Relaxed structures from a DFT study of Cd on Al's site at the I2 stacking fault on (0001) in AlN (P63mc)

They can include metastable forms and reference structures, such as a clean host or a free molecule. Learned potentials proposed many of the starting structures, and made any amorphous part.

A guest at one site (Al119CdN120, charge -1), relaxed in r2SCAN:
240
Lattice="9.3213 -5.3817 0 0 10.7633 0 -1.5536 -0.8969 24.9637" pbc="T T T"
Al 3.107 -0.017 0.023
Al 1.538 2.7 0.023
Al 4.675 2.7 0.023
N 4.661 -2.696 1.879
N 7.762 -2.689 1.879
N 0.001 0.001 1.88
N 3.107 -0.036 1.925
N 6.212 0.001 1.88
N 1.521 2.709 1.925
N 4.692 2.709 1.925
N 7.773 2.693 1.879
N -0.005 5.385 1.879
N 3.107 5.38 1.88
N 6.218 5.385 1.879
N 1.552 8.067 1.879
Al 3.107 1.794 2.419
Al 6.214 -3.588 2.465
Al 1.548 -0.906 2.479
Al 4.666 -0.906 2.479
Al 7.766 -0.896 2.465
Al -0.011 1.794 2.479
Al 6.224 1.794 2.479
Al 1.548 4.494 2.479
Al 4.665 4.494 2.479
Al 7.769 4.486 2.465
Al 0 7.176 2.465
Al 3.107 7.174 2.465
N 3.107 1.794 4.349
N 6.214 -3.588 4.367
N 1.546 -0.901 4.377
N 4.667 -0.901 4.377
N 7.769 -0.898 4.367
N -0.008 1.79 4.377
N 6.221 1.79 4.377
N 1.553 4.493 4.377
N 4.66 4.493 4.377
N 7.766 4.484 4.367
N 0 7.176 4.367
N 3.107 7.178 4.367
Al 3.107 0.004 4.94
Al 1.556 2.689 4.94
Al 4.657 2.689 4.94
Al 4.661 -2.693 4.957
Al 7.765 -2.69 4.957
Al -0.004 -0.002 4.959
Al 6.217 -0.002 4.959
Al 7.769 2.691 4.957
Al -0.002 5.383 4.957
Al 3.107 5.386 4.959
Al 6.215 5.383 4.957
Al 1.553 8.071 4.957
N 3.107 0 6.845
N 1.553 2.691 6.845
N 4.66 2.691 6.845
N 4.66 -2.693 6.854
N 7.766 -2.69 6.854
N -0.002 -0.001 6.856
N 6.215 -0.001 6.856
N 7.769 2.692 6.854
N -0.002 5.382 6.854
N 3.107 5.383 6.856
N 6.216 5.382 6.854
N 1.553 8.071 6.854
Al 6.214 -3.588 7.444
Al 1.555 -0.896 7.438
Al 4.659 -0.896 7.438
Al 7.767 -0.897 7.444
Al 0.001 1.795 7.438
Al 3.107 1.794 7.435
Al 6.213 1.795 7.438
Al 1.553 4.483 7.438
Al 4.661 4.483 7.438
Al 7.768 4.485 7.445
Al 0 7.176 7.444
Al 3.107 7.175 7.444
N 6.214 -3.588 9.339
N 1.554 -0.897 9.336
N 4.659 -0.897 9.335
N 7.767 -0.897 9.339
N 0 1.794 9.336
N 3.107 1.794 9.333
N 6.214 1.795 9.335
N 1.553 4.484 9.335
N 4.661 4.484 9.335
N 7.768 4.485 9.339
N 0 7.175 9.339
N 3.107 7.176 9.339
Al 4.66 -2.69 9.93
Al 7.768 -2.691 9.93
Al 0 0 9.93
Al 3.107 0.001 9.929
Al 6.213 0.001 9.929
Al 1.554 2.69 9.929
Al 4.66 2.69 9.928
Al 7.767 2.691 9.93
Al 0 5.381 9.93
Al 3.107 5.381 9.929
Al 6.213 5.381 9.93
Al 1.553 8.073 9.93
N 4.66 -2.69 11.835
N 7.768 -2.691 11.835
N 0 0 11.836
N 3.107 0 11.835
N 6.213 0.001 11.834
N 1.553 2.691 11.835
N 4.66 2.691 11.834
N 7.767 2.691 11.835
N 0 5.381 11.835
N 3.107 5.381 11.834
N 6.214 5.382 11.835
N 1.553 8.073 11.835
Al 7.767 -4.484 12.446
Al 3.106 -1.793 12.446
Al 6.214 -1.794 12.443
Al 1.553 0.897 12.446
Al 4.66 0.898 12.445
Al 7.767 0.897 12.444
Al 0 3.587 12.446
Al 3.107 3.587 12.445
Al 6.213 3.588 12.443
Al 1.553 6.279 12.443
Al 4.66 6.279 12.444
Al 0 8.97 12.446
N 7.767 -4.484 14.347
N 3.106 -1.794 14.347
N 6.214 -1.794 14.343
N 1.553 0.897 14.348
N 4.66 0.898 14.347
N 7.767 0.897 14.345
N -0.001 3.588 14.347
N 3.107 3.588 14.347
N 6.213 3.588 14.343
N 1.553 6.279 14.343
N 4.66 6.279 14.345
N 0 8.969 14.347
Al 6.212 -3.586 14.959
Al 1.553 -0.896 14.963
Al 4.662 -0.898 14.957
Al 7.766 -0.896 14.959
Al 0 1.794 14.963
Al 3.106 1.794 14.963
Al 6.215 1.795 14.959
Al 1.553 4.487 14.957
Al 4.662 4.485 14.959
Al 7.765 4.484 14.957
Al 0 7.174 14.959
Al 3.106 7.174 14.959
N 6.211 -3.585 16.845
N 4.664 -0.899 16.841
N 7.764 -0.895 16.845
N 6.217 1.797 16.845
N 1.553 4.49 16.841
N 4.663 4.486 16.845
N 7.763 4.483 16.841
N 0 7.172 16.845
N 3.106 7.172 16.845
N 1.553 -0.897 16.851
N -0.001 1.794 16.851
N 3.107 1.794 16.851
Al 7.761 -4.488 17.446
Al 3.112 -1.797 17.446
Al 4.666 0.894 17.446
Al 0 3.595 17.446
Al 3.106 3.595 17.446
Al -0.006 8.967 17.446
Al 6.214 -1.794 17.457
Al 1.553 0.897 17.467
Al 7.767 0.897 17.455
Al 6.213 3.588 17.457
Al 1.553 6.28 17.457
Al 4.66 6.279 17.455
N 7.751 -4.494 19.324
N 3.123 -1.803 19.324
N 6.217 -1.796 19.349
N 4.676 0.888 19.324
N 7.767 0.897 19.342
N 0 3.607 19.324
N 3.106 3.607 19.324
N 6.21 3.586 19.349
N 1.553 6.283 19.349
N 4.66 6.279 19.342
N -0.017 8.961 19.324
N 1.553 0.897 19.359
Al 1.553 -0.926 19.936
Al 4.659 -0.896 19.949
Al -0.026 1.809 19.936
Al 3.132 1.809 19.936
Al 1.553 4.484 19.949
Al 7.768 4.486 19.949
Al 6.212 -3.59 19.956
Al 7.768 -0.894 19.955
Al 6.216 1.792 19.956
Al 4.659 4.488 19.956
Al -0.004 7.175 19.955
Al 3.109 7.175 19.955
N 1.553 -1.144 21.761
N 4.655 -0.894 21.849
N -0.215 1.918 21.761
N 3.321 1.918 21.761
N 1.553 4.479 21.849
N 4.685 4.514 21.85
N 7.772 4.488 21.849
N 3.119 7.14 21.85
N 6.176 -3.58 21.85
N 7.742 -0.868 21.85
N 6.251 1.802 21.85
N -0.013 7.14 21.85
Al 7.737 -4.469 22.44
Al 3.108 -1.827 22.44
Al 6.208 -1.79 22.44
Al 4.69 0.913 22.44
Al -0.029 3.606 22.44
Al 3.135 3.606 22.44
Al 6.219 3.591 22.44
Al 1.553 6.273 22.44
Al -0.002 8.936 22.44
Cd 1.553 0.897 22.477
Al 7.767 0.897 22.453
Al 4.66 6.279 22.453
N 6.21 -1.791 24.348
N 6.217 3.59 24.348
N 1.553 6.275 24.348
N 7.764 -4.48 24.352
N 3.105 -1.799 24.352
N 4.664 0.901 24.352
N 7.767 0.897 24.356
N -0.006 3.589 24.352
N 3.112 3.589 24.352
N 4.66 6.279 24.356
N 0.001 8.965 24.352
N 1.553 0.897 24.66
Al 6.212 -3.585 24.939
Al -1.547 -0.893 24.936
Al 4.653 -0.893 24.936
Al 7.764 -0.896 24.939
Al 6.216 1.796 24.939
Al 1.553 4.477 24.936
Al 4.663 4.486 24.939
Al 0 7.173 24.939
Al 3.106 7.173 24.939

A guest at one site (Al119CdN120, charge -1), relaxed in r2SCAN:
240
Lattice="9.3213 -5.3817 0 0 10.7633 0 -1.5536 -0.8969 24.9637" pbc="T T T"
Cd 0 0 0.005
N 4.664 -2.693 1.876
N 7.769 -2.686 1.879
N 3.111 -0.004 1.879
N 6.214 0 1.883
N 1.552 2.696 1.879
N 4.657 2.689 1.876
N 7.763 2.69 1.879
N 0 5.386 1.876
N 3.107 5.382 1.883
N 6.211 5.378 1.879
N 1.559 8.071 1.879
N 0 0 2.187
Al 6.221 -3.592 2.463
Al 1.568 -0.905 2.515
Al 4.663 -0.899 2.467
Al 7.769 -0.894 2.467
Al 0 1.811 2.514
Al 3.101 1.79 2.463
Al 6.211 1.793 2.467
Al 1.553 4.487 2.467
Al 4.659 4.483 2.467
Al 7.753 4.476 2.515
Al 0 7.183 2.463
Al 3.11 7.175 2.467
N 6.216 -3.589 4.371
N 1.585 -0.915 4.415
N 4.666 -0.899 4.37
N 7.767 -0.892 4.37
N 0 1.83 4.415
N 3.105 1.793 4.371
N 6.21 1.79 4.37
N 1.555 4.49 4.37
N 4.655 4.483 4.37
N 7.736 4.466 4.415
N 0 7.178 4.371
N 3.112 7.172 4.37
Al 0 0 4.91
Al 4.662 -2.692 4.956
Al 7.762 -2.682 4.97
Al 3.118 0 4.97
Al 6.214 0 4.956
Al 1.559 2.7 4.97
Al 4.659 2.69 4.956
Al 7.763 2.681 4.97
Al 0 5.383 4.956
Al 3.107 5.382 4.956
Al 6.204 5.382 4.97
Al 1.559 8.063 4.97
N 0 0 6.84
N 4.659 -2.69 6.858
N 7.761 -2.687 6.867
N 3.115 0.004 6.867
N 6.214 0 6.858
N 1.561 2.695 6.867
N 4.662 2.691 6.858
N 7.768 2.682 6.867
N 0 5.38 6.858
N 3.107 5.381 6.858
N 6.207 5.385 6.867
N 1.554 8.064 6.867
Al 1.551 -0.895 7.431
Al 4.663 -0.898 7.448
Al 7.767 -0.895 7.448
Al 0 1.79 7.431
Al 6.213 1.792 7.448
Al 1.554 4.486 7.448
Al 4.659 4.484 7.448
Al 7.771 4.486 7.431
Al 3.109 7.174 7.448
Al 6.211 -3.586 7.45
Al 3.111 1.796 7.45
Al 0 7.171 7.45
N 6.213 -3.588 9.346
N 1.553 -0.897 9.336
N 4.662 -0.899 9.345
N 7.768 -0.895 9.345
N 0 1.793 9.336
N 3.108 1.794 9.346
N 6.213 1.793 9.345
N 1.553 4.486 9.345
N 4.659 4.483 9.345
N 7.768 4.485 9.336
N 0 7.174 9.346
N 3.109 7.175 9.345
Al 4.661 -2.692 9.936
Al 7.769 -2.692 9.929
Al 0 0 9.926
Al 3.106 -0.001 9.929
Al 6.214 0 9.935
Al 1.552 2.69 9.929
Al 4.66 2.69 9.936
Al 7.768 2.692 9.93
Al 0 5.382 9.936
Al 3.107 5.381 9.935
Al 6.216 5.38 9.93
Al 1.554 8.074 9.929
N 4.661 -2.691 11.843
N 7.769 -2.691 11.839
N 0 0 11.837
N 3.107 0 11.839
N 6.215 0 11.842
N 1.553 2.691 11.839
N 4.661 2.691 11.843
N 7.768 2.692 11.839
N 0 5.382 11.843
N 3.107 5.382 11.842
N 6.215 5.381 11.839
N 1.554 8.073 11.839
Al 7.769 -4.485 12.444
Al 3.107 -1.794 12.446
Al 6.215 -1.795 12.446
Al 1.553 0.897 12.444
Al 4.66 0.896 12.446
Al 7.768 0.898 12.447
Al 0 3.587 12.446
Al 3.107 3.588 12.446
Al 6.215 3.588 12.447
Al 1.554 6.28 12.446
Al 4.662 6.278 12.447
Al 0 8.97 12.444
N 7.768 -4.485 14.349
N 3.107 -1.793 14.35
N 1.553 0.897 14.349
N 0 3.588 14.35
N 0 8.97 14.349
N 6.215 -1.794 14.35
N 4.661 0.897 14.35
N 7.768 0.898 14.351
N 3.107 3.588 14.35
N 6.215 3.588 14.351
N 1.553 6.28 14.35
N 4.662 6.278 14.351
Al 6.215 -3.588 14.96
Al 1.553 -0.897 14.959
Al 4.661 -0.897 14.959
Al 7.768 -0.897 14.958
Al 0 1.794 14.959
Al 3.107 1.794 14.958
Al 6.214 1.795 14.96
Al 1.554 4.485 14.959
Al 4.661 4.484 14.96
Al 7.768 4.485 14.96
Al 0 7.177 14.96
Al 3.107 7.176 14.958
N 6.215 -3.587 16.85
N 1.554 -0.897 16.849
N 4.661 -0.897 16.847
N 7.768 -0.897 16.845
N 0 1.795 16.849
N 3.108 1.795 16.845
N 6.214 1.795 16.85
N 1.554 4.485 16.847
N 4.661 4.484 16.85
N 7.768 4.485 16.85
N 0.001 7.177 16.85
N 3.107 7.176 16.845
Al 3.108 -1.795 17.45
Al 6.215 -1.792 17.45
Al 1.555 0.898 17.448
Al 4.659 0.897 17.45
Al 7.768 0.896 17.448
Al 0 3.59 17.45
Al 3.106 3.587 17.45
Al 1.555 6.279 17.45
Al 4.659 6.28 17.448
Al 7.768 -4.485 17.454
Al 6.215 3.589 17.454
Al 0 8.97 17.454
N 7.768 -4.484 19.343
N 3.11 -1.796 19.336
N 6.215 -1.79 19.336
N 1.558 0.9 19.332
N 4.657 0.896 19.336
N 7.768 0.893 19.332
N 0 3.592 19.336
N 3.104 3.586 19.336
N 6.214 3.588 19.343
N 1.557 6.278 19.336
N 4.657 6.281 19.332
N 0 8.97 19.343
Al 6.209 -3.584 19.938
Al 1.559 -0.893 19.938
Al 4.661 -0.896 19.947
Al 7.768 -0.897 19.949
Al 0.006 1.797 19.938
Al 3.108 1.795 19.949
Al 6.214 1.788 19.938
Al 1.554 4.485 19.947
Al 4.655 4.489 19.938
Al 0 7.17 19.938
Al 3.106 7.177 19.949
Al 7.768 4.485 19.959
N 6.198 -3.578 21.816
N 1.57 -0.887 21.816
N 4.661 -0.897 21.834
N 7.768 -0.901 21.841
N 0.016 1.803 21.816
N 3.111 1.796 21.841
N 6.214 1.776 21.816
N 1.554 4.485 21.834
N 4.645 4.495 21.816
N 0 7.157 21.816
N 3.104 7.178 21.841
N 7.768 4.485 21.851
Al 7.768 -4.455 22.427
Al 3.109 -1.791 22.447
Al 6.211 -1.793 22.447
Al 1.552 0.897 22.441
Al 4.662 0.895 22.447
Al 7.768 0.899 22.441
Al 0.003 3.589 22.447
Al 3.105 3.59 22.447
Al 6.189 3.573 22.427
Al 1.553 6.276 22.447
Al 4.662 6.278 22.441
Al 0.026 8.955 22.428
N 7.768 -4.236 24.253
N 3.145 -1.801 24.341
N 6.202 -1.757 24.341
N 1.548 0.894 24.34
N 4.635 0.868 24.341
N 7.768 0.903 24.34
N 5.999 3.464 24.253
N 0.012 3.624 24.341
N 3.069 3.58 24.341
N 1.579 6.25 24.341
N 4.666 6.276 24.34
N 0.215 8.846 24.253
Al 6.213 -3.554 24.931
Al 1.584 -0.913 24.931
Al 4.661 -0.897 24.944
Al 7.768 -0.89 24.932
Al 0.001 1.828 24.931
Al 3.102 1.791 24.932
Al 6.186 1.776 24.931
Al 1.554 4.485 24.944
Al 4.631 4.469 24.931
Al 0.029 7.158 24.931
Al 3.113 7.173 24.932
